Relaxed structures: In(101) on YF3(001) (β-YF3 structure)

The metal film is strained to fit the substrate, and the learned potential PET-MAD placed it. DFT then relaxed the substrate's upper half and the film's two nearest planes, with the rest of the film rigid.

The strained film alone (52 In atoms), relaxed in r2SCAN+rVV10:
52
Lattice="6.3644 6.8384 0 -12.7287 6.8384 0 0 0 29.6366" pbc="T T F"
In 2.739 4.031 16.114
In -4.162 2.914 16.186
In -0.715 3.448 16.198
In -6.121 5.551 16.2
In -2.691 6.07 16.188
In 0.74 6.608 16.199
In 4.195 7.161 16.174
In -11.421 7.717 16.234
In -8.051 8.224 16.171
In -4.63 8.726 16.202
In -1.245 9.22 16.176
In -6.551 11.393 16.207
In -3.163 11.887 16.17
In 4.325 5.156 18.749
In -1.075 7.229 18.746
In -0.562 1.46 18.762
In -5.954 3.568 18.751
In -2.523 4.095 18.758
In 0.92 4.618 18.75
In -7.92 6.206 18.751
In -4.473 6.73 18.758
In 2.377 7.778 18.752
In -9.851 8.861 18.755
In -6.441 9.362 18.753
In -3.004 9.888 18.756
In -4.95 12.513 18.765
In -2.403 2.143 21.26
In 1.024 2.669 21.26
In -7.788 4.247 21.26
In -4.361 4.773 21.26
In -0.934 5.299 21.26
In 2.492 5.825 21.26
In -9.747 6.877 21.26
In -6.32 7.403 21.26
In -2.893 7.929 21.26
In 0.534 8.455 21.26
In -8.278 10.033 21.26
In -4.851 10.559 21.26
In -6.809 13.189 21.26
In -4.357 2.725 23.959
In -0.93 3.251 23.959
In 2.497 3.777 23.959
In -6.315 5.355 23.959
In -2.888 5.881 23.959
In 0.539 6.407 23.959
In 3.966 6.933 23.959
In -11.7 7.459 23.959
In -8.273 7.985 23.959
In -4.846 8.511 23.959
In -1.419 9.037 23.959
In -6.805 11.141 23.959
In -3.378 11.667 23.959

The substrate's slab alone (72 F and 24 Y atoms), relaxed in r2SCAN+rVV10:
96
Lattice="6.3644 6.8384 0 -12.7287 6.8384 0 0 0 29.6366" pbc="T T F"
F -3.843 3.184 5.501
F 2.521 3.185 5.501
F -10.207 7.071 5.5
F -3.842 7.071 5.5
F 2.522 7.071 5.5
F -3.843 10.023 5.501
F -6.093 5.128 6.167
F 0.271 5.128 6.167
F -6.093 11.967 6.167
Y -2.383 1.709 6.3
Y -8.748 8.547 6.3
Y -2.383 8.547 6.3
Y -3.988 5.128 6.665
Y 2.377 5.128 6.665
Y -3.988 11.966 6.665
F -0.283 1.709 6.825
F -6.647 8.548 6.825
F -0.283 8.548 6.825
F -2.026 3.858 6.897
F -8.39 6.398 6.897
F -2.026 6.398 6.897
F 4.338 6.398 6.897
F -8.39 10.697 6.897
F -2.026 10.697 6.897
F -5.208 3.779 8.04
F 1.156 3.779 8.04
F -11.573 6.478 8.039
F -5.208 6.478 8.039
F 1.156 6.478 8.039
F -5.208 10.618 8.04
Y -7.102 5.129 8.245
Y -0.738 5.129 8.245
F -9.711 8.548 8.199
F -3.347 8.548 8.199
F 3.018 8.548 8.199
Y -7.102 11.967 8.245
Y 0.832 1.71 8.853
Y -5.532 8.548 8.853
Y 0.832 8.548 8.853
F -9.408 5.129 8.955
F -3.043 5.129 8.955
F 3.321 5.129 8.955
F -1.056 2.987 9.094
F -7.421 7.271 9.094
F -1.056 7.271 9.094
F 5.308 7.271 9.094
F -7.421 9.825 9.094
F -1.056 9.825 9.094
F -4.219 2.99 10.251
F 2.146 2.99 10.251
F -10.583 7.268 10.251
F -4.218 7.268 10.251
F 2.146 7.268 10.251
F -4.219 9.828 10.251
F -6.126 5.129 10.382
F 0.238 5.129 10.382
F -6.126 11.967 10.382
Y -2.376 1.71 10.508
Y -8.741 8.548 10.508
Y -2.376 8.548 10.508
F -0.163 1.709 11.141
Y -3.9 5.129 11.101
Y 2.464 5.129 11.101
F -6.528 8.548 11.141
F -0.163 8.548 11.141
Y -3.9 11.967 11.101
F -1.998 3.786 11.297
F -8.363 6.471 11.297
F -1.998 6.471 11.297
F 4.366 6.471 11.297
F -8.363 10.625 11.297
F -1.998 10.625 11.297
F -5.187 3.856 12.461
F 1.178 3.856 12.461
F -11.551 6.401 12.461
F -5.187 6.401 12.461
F 1.178 6.401 12.461
F -9.824 8.548 12.525
F -3.46 8.548 12.525
F 2.905 8.548 12.525
F -5.187 10.694 12.461
Y -7.147 5.128 12.679
Y -0.783 5.128 12.679
Y -7.147 11.967 12.679
Y 0.797 1.709 13.042
Y -5.567 8.548 13.042
Y 0.797 8.548 13.042
F -9.25 5.129 13.18
F -2.886 5.129 13.18
F 3.479 5.129 13.18
F -0.657 3.185 13.842
F -7.021 7.071 13.842
F -0.656 7.071 13.842
F 5.708 7.071 13.842
F -7.021 10.024 13.842
F -0.657 10.024 13.842

The strained film alone (52 In atoms), relaxed in r2SCAN+rVV10:
52
Lattice="6.3644 6.8384 0 -12.7287 6.8384 0 0 0 29.6366" pbc="T T F"
In -3.556 2.864 16.361
In -0.129 3.39 16.361
In 3.298 3.916 16.361
In -8.941 4.968 16.361
In -5.514 5.494 16.361
In -2.087 6.02 16.361
In 1.34 6.546 16.361
In 4.767 7.072 16.361
In -10.899 7.598 16.361
In -7.473 8.124 16.361
In -4.046 8.65 16.361
In -0.619 9.176 16.361
In -6.004 11.28 16.361
In -0.04 1.319 18.936
In -5.425 3.423 18.936
In -1.998 3.949 18.936
In 1.429 4.475 18.936
In -7.383 6.053 18.936
In -3.956 6.579 18.936
In -0.529 7.105 18.936
In 2.898 7.631 18.936
In -9.341 8.683 18.936
In -5.914 9.209 18.936
In -2.487 9.735 18.936
In -7.873 11.839 18.936
In -4.446 12.365 18.936
In -1.99 1.952 21.433
In 1.437 2.478 21.433
In -7.375 4.056 21.433
In -3.948 4.582 21.433
In -0.521 5.108 21.433
In 2.905 5.634 21.433
In -9.334 6.686 21.433
In -5.907 7.212 21.433
In -2.48 7.739 21.433
In 0.947 8.265 21.433
In -7.865 9.843 21.433
In -4.438 10.369 21.433
In -6.396 12.999 21.433
In -3.944 2.534 24.132
In -0.517 3.06 24.132
In 2.91 3.586 24.132
In -5.902 5.164 24.132
In -2.475 5.69 24.132
In 0.952 6.217 24.132
In 4.379 6.743 24.132
In -11.287 7.269 24.132
In -7.86 7.795 24.132
In -4.433 8.321 24.132
In -1.006 8.847 24.132
In -6.392 10.951 24.132
In -2.965 11.477 24.132
